Relaxed crystal structures

NaYCu2As2 (P-3m1), relaxed in r2SCAN:
{"group": "P-3m1", "cell": {"a": 4.118, "c": 7.942}, "sites": [["Na", "1a", 0, 0, 0], ["Y", "1b", 0, 0, 0.5], ["Cu", "2d", "1/3", "2/3", 0.2602], ["As", "2d", "1/3", "2/3", 0.7316]]}

NaFe2As2 (I4/mmm), relaxed in PBEsol:
{"group": "I4/mmm", "cell": {"a": 3.89, "c": 10.461}, "sites": [["Na", "2a", 0, 0, 0], ["Fe", "4d", 0, 0.5, 0.25], ["As", "4e", 0, 0, 0.3649]]}

NaFe2As2 (I4/mmm), no spin, relaxed in r2SCAN:
{"group": "I4/mmm", "cell": {"a": 3.887, "c": 10.629}, "sites": [["Na", "2a", 0, 0, 0], ["Fe", "4d", 0, 0.5, 0.25], ["As", "4e", 0, 0, 0.3619]]}

NaAg2As2 (I4/mmm), relaxed in r2SCAN:
{"group": "I4/mmm", "cell": {"a": 4.375, "c": 11.026}, "sites": [["Na", "2a", 0, 0, 0], ["Ag", "4d", 0, 0.5, 0.25], ["As", "4e", 0, 0, 0.3914]]}

NaAu2As2 (Cmcm), relaxed in r2SCAN:
{"group": "Cmcm", "cell": {"a": 3.569, "b": 11.932, "c": 11.796}, "sites": [["Na", "4c", 0, 0.49, 0.25], ["Au", "4a", 0, 0, 0], ["Au", "4c", 0, 0.2212, 0.25], ["As", "8f", 0, 0.1974, 0.0468]]}

NaCd4As3 (P4/mmm), relaxed in r2SCAN:
{"group": "P4/mmm", "cell": {"a": 4.449, "c": 10.343}, "sites": [["Na", "1b", 0, 0, 0.5], ["Cd", "4i", 0, 0.5, 0.1738], ["As", "1a", 0, 0, 0], ["As", "2h", 0.5, 0.5, 0.3242]]}

NaCrFeAs2 (I-4m2), relaxed in r2SCAN:
{"group": "I-4m2", "cell": {"a": 4.039, "c": 11.591}, "sites": [["Na", "2a", 0, 0, 0], ["Cr", "2c", 0, 0.5, 0.25], ["Fe", "2d", 0, 0.5, 0.75], ["As", "4e", 0, 0, 0.3706]]}

NaAgCdAs2 (I-4m2), relaxed in r2SCAN:
{"group": "I-4m2", "cell": {"a": 4.482, "c": 11.235}, "sites": [["Na", "2a", 0, 0, 0], ["Ag", "2c", 0, 0.5, 0.25], ["Cd", "2d", 0, 0.5, 0.75], ["As", "4e", 0, 0, 0.3885]]}

NaMnFeAs2 (I-4m2), relaxed in r2SCAN:
{"group": "I-4m2", "cell": {"a": 3.973, "c": 12.979}, "sites": [["Na", "2a", 0, 0, 0], ["Mn", "2c", 0, 0.5, 0.25], ["Fe", "2d", 0, 0.5, 0.75], ["As", "4e", 0, 0, 0.3611]]}

NaRhIrAs2 (I-4m2), relaxed in r2SCAN:
{"group": "I-4m2", "cell": {"a": 3.996, "c": 12.254}, "sites": [["Na", "2a", 0, 0, 0], ["Rh", "2c", 0, 0.5, 0.25], ["Ir", "2d", 0, 0.5, 0.75], ["As", "4e", 0, 0, 0.3636]]}
